Relaxed crystal structures

CsLiCd3Te4 (R3m), relaxed in r2SCAN+rVV10:
{"group": "R3m", "cell": {"a": 4.647, "c": 50.09}, "sites": [["Cs", "3a", 0, 0, 0.6667], ["Li", "3a", 0, 0, 0.9348], ["Cd", "3a", 0, 0, 0.408], ["Cd", "3a", 0, 0, 0.8153], ["Cd", "3a", 0, 0, 0.225], ["Te", "3a", 0, 0, 0.0548], ["Te", "3a", 0, 0, 0.4644], ["Te", "3a", 0, 0, 0.8721], ["Te", "3a", 0, 0, 0.2808]]}

CsLiCd2Te3 (P2221), relaxed in r2SCAN+rVV10:
{"group": "P222_1", "cell": {"a": 6.546, "b": 11.139, "c": 6.521}, "sites": [["Cs", "2a", 0.2512, 0, 0], ["Li", "2c", 0, 0.3297, 0.25], ["Cd", "2c", 0, 0.6571, 0.25], ["Cd", "2d", 0.5, 0.345, 0.25], ["Te", "2b", 0.246, 0.5, 0], ["Te", "4e", 0.749, 0.2007, 0.0017]]}

CsNaCd2Te3 (P2221), relaxed in r2SCAN+rVV10:
{"group": "P222_1", "cell": {"a": 6.64, "b": 11.191, "c": 6.636}, "sites": [["Cs", "2a", 0.2445, 0, 0], ["Na", "2c", 0, 0.3341, 0.25], ["Cd", "2c", 0, 0.6569, 0.25], ["Cd", "2d", 0.5, 0.3389, 0.25], ["Te", "2b", 0.2563, 0.5, 0], ["Te", "4e", 0.7351, 0.1988, 0.9846]]}

CsNaCdTe2 (I-4m2), relaxed in r2SCAN+rVV10:
{"group": "I-4m2", "cell": {"a": 4.773, "c": 15.629}, "sites": [["Cs", "2a", 0, 0, 0], ["Cd", "2c", 0, 0.5, 0.25], ["Na", "2d", 0, 0.5, 0.75], ["Te", "4e", 0, 0, 0.3608]]}

CsCuCd2Te3 (P2221), relaxed in r2SCAN+rVV10:
{"group": "P222_1", "cell": {"a": 6.472, "b": 11.474, "c": 6.463}, "sites": [["Cs", "2a", 0.2533, 0, 0], ["Cu", "2c", 0, 0.2377, 0.25], ["Cd", "2c", 0, 0.6461, 0.25], ["Cd", "2d", 0.5, 0.3556, 0.25], ["Te", "2b", 0.2476, 0.5, 0], ["Te", "4e", 0.7362, 0.2062, -0.0129]]}

CsCuCd3Te4 (C222), relaxed in r2SCAN+rVV10:
{"group": "C222", "cell": {"a": 6.491, "b": 29.508, "c": 6.467}, "sites": [["Cs", "4k", 0.25, 0.25, 0.254], ["Cu", "4g", 0, 0.1578, 0], ["Cd", "2a", 0, 0, 0], ["Cd", "2c", 0.5, 0, 0.5], ["Cd", "4h", 0, 0.1122, 0.5], ["Cd", "4g", 0, 0.612, 0], ["Te", "8l", 0.2492, 0.0558, 0.2496], ["Te", "8l", 0.2633, 0.1698, 0.7374]]}

CsCd3AuTe4 (C222), relaxed in r2SCAN+rVV10:
{"group": "C222", "cell": {"a": 6.508, "b": 29.909, "c": 6.525}, "sites": [["Cs", "4k", 0.25, 0.25, 0.2623], ["Au", "4g", 0, 0.1644, 0], ["Cd", "2a", 0, 0, 0], ["Cd", "2c", 0.5, 0, 0.5], ["Cd", "4h", 0, 0.1098, 0.5], ["Cd", "4g", 0, 0.6093, 0], ["Te", "8l", 0.2485, 0.0545, 0.2493], ["Te", "8l", 0.2814, 0.1662, 0.7203]]}

CsCd3AuTe4 (I-4m2), relaxed in r2SCAN+rVV10:
{"group": "I-4m2", "cell": {"a": 4.808, "c": 28.412}, "sites": [["Cs", "2c", 0, 0.5, 0.25], ["Au", "2d", 0, 0.5, 0.75], ["Cd", "2a", 0, 0, 0], ["Cd", "4e", 0, 0, 0.6079], ["Te", "4f", 0, 0.5, 0.0537], ["Te", "4f", 0, 0.5, 0.8403]]}

CsLiCd3Te4 (C222), relaxed in r2SCAN+rVV10:
{"group": "C222", "cell": {"a": 6.524, "b": 28.845, "c": 6.523}, "sites": [["Cs", "4k", 0.25, 0.25, 0.2514], ["Li", "4g", 0, 0.1243, 0], ["Cd", "2a", 0, 0, 0], ["Cd", "2c", 0.5, 0, 0.5], ["Cd", "4h", 0, 0.1166, 0.5], ["Cd", "4g", 0, 0.6165, 0], ["Te", "8l", 0.2492, 0.0569, 0.2493], ["Te", "8l", 0.2507, 0.1723, 0.7495]]}

CsAgCd3Te4 (C222), relaxed in r2SCAN+rVV10:
{"group": "C222", "cell": {"a": 6.551, "b": 29.214, "c": 6.501}, "sites": [["Cs", "4k", 0.25, 0.25, 0.2382], ["Ag", "4g", 0, 0.1452, 0], ["Cd", "2a", 0, 0, 0], ["Cd", "2c", 0.5, 0, 0.5], ["Cd", "4h", 0, 0.1132, 0.5], ["Cd", "4g", 0, 0.6136, 0], ["Te", "8l", 0.2489, 0.0559, 0.2482], ["Te", "8l", 0.2761, 0.1704, 0.7222]]}

CsLiCdTe2 (P42/mmc), relaxed in r2SCAN+rVV10:
{"group": "P4_2/mmc", "cell": {"a": 4.62, "c": 15.621}, "sites": [["Cs", "2c", 0, 0.5, 0], ["Cd", "2e", 0, 0, 0.25], ["Li", "2f", 0.5, 0.5, 0.25], ["Te", "4i", 0, 0.5, 0.3572]]}
